Relaxed surfaces of Ta2ReB2 (Pmmn)

Miller indices refer to the conventional cell with roughly a = 3.1 Å, b = 3.2 Å, c = 11.7 Å. A slab's termination, or an adsorbate's site, needn't be the most stable one. Unless it was free, the lattice is the bulk crystal's, which may come from another functional.

A (111) slab (16 B, 8 Re and 16 Ta atoms), relaxed in RPBE:
40
Lattice="4.5521 0 0 2.1998 12.0333 0 0 0 22.8067" pbc="T T F"
B 1.269 2.343 7.535
Ta 3.536 3.006 7.729
B 4.657 9.811 7.757
B 0.21 0.939 7.948
Ta 2.365 10.457 7.905
Re 1.285 4.653 8.066
Ta 2.462 0.3 8.239
B 3.589 8.425 8.203
Re 3.564 5.999 8.314
Ta 5.849 7.769 8.452
B 3.541 1.818 9.771
Ta 1.287 2.517 9.885
B 2.385 9.364 9.985
Ta 4.667 10.065 10.101
Re 3.564 4.158 10.17
Re 1.306 5.672 10.42
Ta 2.401 11.862 10.436
B 2.474 0.546 10.597
Ta 3.588 7.375 10.666
B 5.866 8.102 10.808
B 1.343 1.351 11.999
Ta 3.622 2.079 12.141
B 4.735 8.907 12.21
Re 1.351 3.781 12.387
Ta 2.456 9.624 12.37
Re 3.645 5.295 12.637
Ta 4.742 11.422 12.706
B 0.272 0.089 12.822
Ta 1.37 6.936 12.922
B 3.668 7.635 13.036
Ta 1.36 1.684 14.355
Re 3.645 3.454 14.492
B 3.621 1.028 14.604
Ta 4.747 9.153 14.568
Re 1.372 4.8 14.741
B 2.447 8.515 14.859
Ta 2.492 11.03 14.902
B 4.751 11.676 15.049
Ta 3.673 6.447 15.078
B 1.388 7.11 15.272

A (111) slab with N added as an adsorbate (32 B, 1 N, 16 Re and 32 Ta atoms), relaxed in RPBE with the first 42 atoms held:
81
Lattice="9.1041 0 0 2.1998 12.0333 0 0 0 22.8067" pbc="T T F"
B 1.269 2.343 6.285
B 5.821 2.343 6.285
Ta 3.536 3.006 6.479
Ta 8.088 3.006 6.479
B 4.657 9.811 6.507
B 9.21 9.811 6.507
B 0.21 0.939 6.698
B 4.762 0.939 6.698
Ta 2.365 10.457 6.655
Ta 6.917 10.457 6.655
Re 1.285 4.653 6.816
Re 5.838 4.653 6.816
Ta 2.462 0.3 6.989
Ta 7.014 0.3 6.989
B 3.589 8.425 6.953
B 8.141 8.425 6.953
Re 3.564 5.999 7.064
Re 8.116 5.999 7.064
Ta 5.849 7.769 7.202
Ta 10.402 7.769 7.202
B 3.541 1.818 8.521
B 8.093 1.818 8.521
Ta 1.287 2.517 8.635
Ta 5.84 2.517 8.635
B 2.385 9.364 8.735
B 6.937 9.364 8.735
Re 3.564 4.158 8.92
Re 8.116 4.158 8.92
Ta 4.667 10.065 8.851
Ta 9.219 10.065 8.851
Re 1.306 5.672 9.17
Re 5.858 5.672 9.17
Ta 2.401 11.862 9.186
Ta 6.953 11.862 9.186
B 2.474 0.546 9.347
B 7.026 0.546 9.347
Ta 3.588 7.375 9.416
Ta 8.14 7.375 9.416
B 5.866 8.102 9.558
B 10.418 8.102 9.558
B 1.343 1.351 10.749
B 5.895 1.351 10.749
Ta 3.634 2.071 10.895
Ta 8.172 2.077 10.886
B 4.741 8.884 10.968
B 9.287 8.916 10.972
Re 1.344 3.784 11.101
Re 5.899 3.779 11.133
Ta 2.476 9.629 11.146
Ta 7.001 9.621 11.139
Re 3.623 5.296 11.352
Re 8.206 5.285 11.399
Ta 4.744 11.449 11.433
Ta 9.302 11.413 11.458
B 0.268 0.108 11.597
B 4.838 0.08 11.564
Ta 5.922 6.887 11.645
Ta 1.362 6.942 11.67
B 3.652 7.618 11.795
B 8.196 7.654 11.835
Ta 5.951 1.651 13.11
Ta 1.364 1.754 13.082
Re 8.207 3.433 13.245
Re 3.679 3.489 13.221
B 8.214 0.945 13.265
Ta 9.336 9.173 13.332
B 3.659 1.222 13.438
B 2.497 8.426 13.422
B 7.08 8.376 13.359
Ta 4.816 9.036 13.363
Re 1.381 4.799 13.47
Re 5.959 4.761 13.501
Ta 6.979 11.081 13.648
Ta 2.602 11.035 13.68
Ta 3.698 6.386 13.822
Ta 8.27 6.403 13.848
B 9.342 11.593 13.808
B 2.537 0.036 14.009
B 5.972 7.023 13.983
B 1.415 7.091 14.011
N 4.832 10.723 14.509

A (111) slab with N added as an adsorbate (32 B, 1 N, 16 Re and 32 Ta atoms), relaxed in RPBE with the first 42 atoms held:
81
Lattice="9.1041 0 0 2.1998 12.0333 0 0 0 22.8067" pbc="T T F"
B 1.269 2.343 6.285
B 5.821 2.343 6.285
Ta 3.536 3.006 6.479
Ta 8.088 3.006 6.479
B 4.657 9.811 6.507
B 9.21 9.811 6.507
B 0.21 0.939 6.698
B 4.762 0.939 6.698
Ta 2.365 10.457 6.655
Ta 6.917 10.457 6.655
Re 1.285 4.653 6.816
Re 5.838 4.653 6.816
Ta 2.462 0.3 6.989
Ta 7.014 0.3 6.989
B 3.589 8.425 6.953
B 8.141 8.425 6.953
Re 3.564 5.999 7.064
Re 8.116 5.999 7.064
Ta 5.849 7.769 7.202
Ta 10.402 7.769 7.202
B 3.541 1.818 8.521
B 8.093 1.818 8.521
Ta 1.287 2.517 8.635
Ta 5.84 2.517 8.635
B 2.385 9.364 8.735
B 6.937 9.364 8.735
Re 3.564 4.158 8.92
Re 8.116 4.158 8.92
Ta 4.667 10.065 8.851
Ta 9.219 10.065 8.851
Re 1.306 5.672 9.17
Re 5.858 5.672 9.17
Ta 2.401 11.862 9.186
Ta 6.953 11.862 9.186
B 2.474 0.546 9.347
B 7.026 0.546 9.347
Ta 3.588 7.375 9.416
Ta 8.14 7.375 9.416
B 5.866 8.102 9.558
B 10.418 8.102 9.558
B 1.343 1.351 10.749
B 5.895 1.351 10.749
Ta 3.621 2.086 10.871
Ta 8.182 2.085 10.873
B 4.735 8.903 10.958
B 9.285 8.9 10.96
Re 1.35 3.795 11.124
Re 5.915 3.779 11.137
Ta 2.457 9.616 11.115
Ta 7.008 9.615 11.124
Re 3.658 5.29 11.378
Re 8.203 5.292 11.376
Ta 9.288 11.41 11.444
Ta 4.725 11.424 11.471
B 4.792 0.126 11.625
B 0.26 0.127 11.652
Ta 1.373 6.937 11.671
Ta 5.923 6.936 11.67
B 3.666 7.626 11.78
B 8.224 7.627 11.784
B 8.185 0.937 13.068
B 3.748 0.951 13.077
Ta 5.967 1.702 13.098
Ta 1.409 1.691 13.213
Re 3.66 3.455 13.215
Re 8.226 3.457 13.217
Ta 4.772 9.105 13.311
Ta 9.301 9.13 13.322
Re 1.384 4.793 13.484
Re 5.938 4.791 13.489
B 2.452 8.496 13.586
B 7.014 8.494 13.635
Ta 7.09 10.98 13.649
Ta 2.517 10.997 13.708
Ta 3.682 6.434 13.82
Ta 8.235 6.43 13.825
B 9.332 11.631 13.773
B 4.863 11.663 13.938
B 1.399 7.08 14.026
B 5.954 7.084 14.028
N 1.528 0.265 14.676

A (111) slab (32 B, 16 Re and 32 Ta atoms), relaxed in RPBE with the first 42 atoms held:
80
Lattice="9.1041 0 0 2.1998 12.0333 0 0 0 22.8067" pbc="T T F"
B 1.269 2.343 6.285
B 5.821 2.343 6.285
Ta 3.536 3.006 6.479
Ta 8.088 3.006 6.479
B 4.657 9.811 6.507
B 9.21 9.811 6.507
B 0.21 0.939 6.698
B 4.762 0.939 6.698
Ta 2.365 10.457 6.655
Ta 6.917 10.457 6.655
Re 1.285 4.653 6.816
Re 5.838 4.653 6.816
Ta 2.462 0.3 6.989
Ta 7.014 0.3 6.989
B 3.589 8.425 6.953
B 8.141 8.425 6.953
Re 3.564 5.999 7.064
Re 8.116 5.999 7.064
Ta 5.849 7.769 7.202
Ta 10.402 7.769 7.202
B 3.541 1.818 8.521
B 8.093 1.818 8.521
Ta 1.287 2.517 8.635
Ta 5.84 2.517 8.635
B 2.385 9.364 8.735
B 6.937 9.364 8.735
Re 3.564 4.158 8.92
Re 8.116 4.158 8.92
Ta 4.667 10.065 8.851
Ta 9.219 10.065 8.851
Re 1.306 5.672 9.17
Re 5.858 5.672 9.17
Ta 2.401 11.862 9.186
Ta 6.953 11.862 9.186
B 2.474 0.546 9.347
B 7.026 0.546 9.347
Ta 3.588 7.375 9.416
Ta 8.14 7.375 9.416
B 5.866 8.102 9.558
B 10.418 8.102 9.558
B 1.343 1.351 10.749
B 5.895 1.351 10.749
Ta 3.621 2.08 10.89
Ta 8.173 2.079 10.89
B 4.734 8.906 10.96
B 9.286 8.907 10.96
Re 1.35 3.78 11.139
Re 5.903 3.781 11.137
Ta 2.455 9.625 11.121
Ta 7.008 9.624 11.121
Re 3.645 5.295 11.388
Re 8.197 5.295 11.389
Ta 4.74 11.423 11.456
Ta 9.293 11.423 11.456
B 0.27 0.091 11.572
B 4.822 0.092 11.574
Ta 1.367 6.937 11.67
Ta 5.919 6.936 11.67
B 3.667 7.637 11.786
B 8.219 7.637 11.785
Ta 1.359 1.684 13.105
Ta 5.91 1.685 13.105
Re 3.64 3.453 13.242
Re 8.193 3.453 13.242
B 3.62 1.025 13.348
Ta 4.746 9.153 13.317
Ta 9.299 9.152 13.318
B 8.17 1.029 13.355
Re 1.368 4.802 13.495
Re 5.921 4.8 13.495
B 2.447 8.514 13.609
B 6.997 8.512 13.608
Ta 2.488 11.03 13.65
Ta 7.04 11.028 13.65
Ta 3.67 6.448 13.827
Ta 8.222 6.448 13.827
B 4.749 11.674 13.801
B 9.3 11.677 13.801
B 1.387 7.111 14.021
B 5.939 7.108 14.021
